Relaxed structures: InAs/In0.75Al0.25As0.125P0.875 on In0.75Al0.25As(001)

Each layer is strained to the substrate's lattice, and an alloy is one quasirandom cell.

Bulk In0.75Al0.25As0.125P0.875, strained in its (001) plane (4 Al, 2 As, 12 In and 14 P atoms), relaxed in r2SCAN+rVV10:
32
Lattice="8.4584 0 0 0 8.4584 0 0 0 11.1802" pbc="T T T"
In 4.335 4.248 0.693
In 8.356 4.252 0.673
In 4.288 8.439 0.733
In 8.396 8.431 0.713
As 2.109 4.242 2.053
P 2.115 8.439 2.083
P 6.355 4.232 2.272
P 6.34 8.449 2.292
In 2.094 2.087 3.525
Al 6.372 2.124 3.504
Al 6.335 6.327 3.528
In 2.134 6.364 3.548
P 8.341 2.108 4.849
P 8.352 6.349 4.809
As 4.349 2.211 4.932
P 4.343 6.247 4.892
Al 4.28 4.297 6.3
In 8.405 4.252 6.264
In 4.284 8.399 6.302
In 8.394 8.436 6.275
P 2.209 4.243 7.554
P 2.105 8.453 7.641
P 6.245 4.345 7.699
P 6.347 8.35 7.789
In 2.134 2.138 9.046
In 6.325 2.13 9.046
In 2.125 6.327 9.062
Al 6.329 6.336 9.065
P 8.337 6.339 10.377
P 4.348 6.353 10.41
P 4.244 2.107 10.495
P 8.443 2.115 10.461

A superlattice of the two layers (6 Al, 28 As, 42 In and 20 P atoms), relaxed in r2SCAN:
96
Lattice="8.4584 0 0 0 8.4584 0 0 0 35.3968" pbc="T T T"
In 8.409 4.229 0.75
In 8.397 0.002 0.774
In 4.267 4.272 0.781
In 4.282 8.423 0.808
As 2.101 4.237 2.267
As 2.102 8.451 2.273
As 6.348 4.233 2.364
As 6.35 8.454 2.395
In 2.113 2.116 3.825
In 2.1 6.343 3.841
In 6.341 2.123 3.906
In 6.353 6.335 3.917
As 0.02 2.117 5.416
As 4.205 2.116 5.415
As 0.019 6.342 5.438
As 4.206 6.342 5.414
In 0.007 0.006 6.974
In 4.22 -0.001 6.965
In 0.009 4.224 6.976
In 4.219 4.229 6.967
As 2.117 0.001 8.528
As 6.34 0.001 8.514
As 2.117 4.228 8.525
As 6.34 4.227 8.512
In 2.116 2.117 10.071
In 6.342 2.116 10.07
In 2.116 6.341 10.069
In 6.343 6.342 10.067
As 0.003 2.118 11.617
As 4.226 2.12 11.62
As 0.003 6.338 11.615
As 4.226 6.337 11.62
In 4.213 -0.001 13.158
In 0.009 4.229 13.174
In 4.222 4.228 13.18
In 0.018 8.457 13.157
As 2.116 -0.001 14.735
As 2.113 4.227 14.747
As 6.347 4.228 14.713
As 6.345 8.456 14.671
In 6.35 2.092 16.231
In 6.343 6.363 16.232
In 2.111 2.109 16.302
In 2.118 6.347 16.3
As 4.265 2.095 17.805
As 8.425 2.084 17.822
As 4.263 6.358 17.816
As 8.428 6.368 17.809
In 4.33 4.221 19.328
In 8.362 4.233 19.314
In 4.28 0.004 19.386
In 8.41 8.447 19.412
As 2.111 4.217 20.706
P 2.128 0.001 20.77
P 6.354 4.228 20.91
P 6.33 8.451 20.953
In 2.099 2.093 22.218
Al 6.372 2.127 22.161
Al 6.333 6.322 22.18
In 2.14 6.352 22.191
P 8.334 2.109 23.515
P 4.344 6.242 23.546
P 8.354 6.347 23.456
As 4.36 2.213 23.601
In 8.402 4.256 24.921
In 8.391 8.43 24.933
Al 4.283 4.3 24.958
In 4.286 8.396 24.956
P 2.212 4.244 26.204
P 2.107 8.454 26.297
P 6.243 4.347 26.355
P 6.345 8.348 26.45
In 2.14 2.143 27.701
In 6.322 2.134 27.703
In 2.132 6.324 27.714
Al 6.327 6.331 27.72
P 8.338 6.328 29.017
P 8.446 2.129 29.109
P 4.351 6.349 29.071
P 4.246 2.113 29.163
In 8.357 4.259 30.519
In 8.396 8.428 30.506
In 4.337 4.253 30.55
In 4.295 8.436 30.571
As 2.106 4.259 31.91
P 2.097 8.427 31.883
P 6.361 4.24 32.131
P 6.368 8.45 32.103
In 2.066 2.065 33.323
Al 6.393 2.107 33.33
In 2.109 6.391 33.4
Al 6.355 6.354 33.372
As 4.332 2.105 34.686
P 8.348 2.105 34.697
P 4.348 6.361 34.696
P 8.342 6.355 34.711
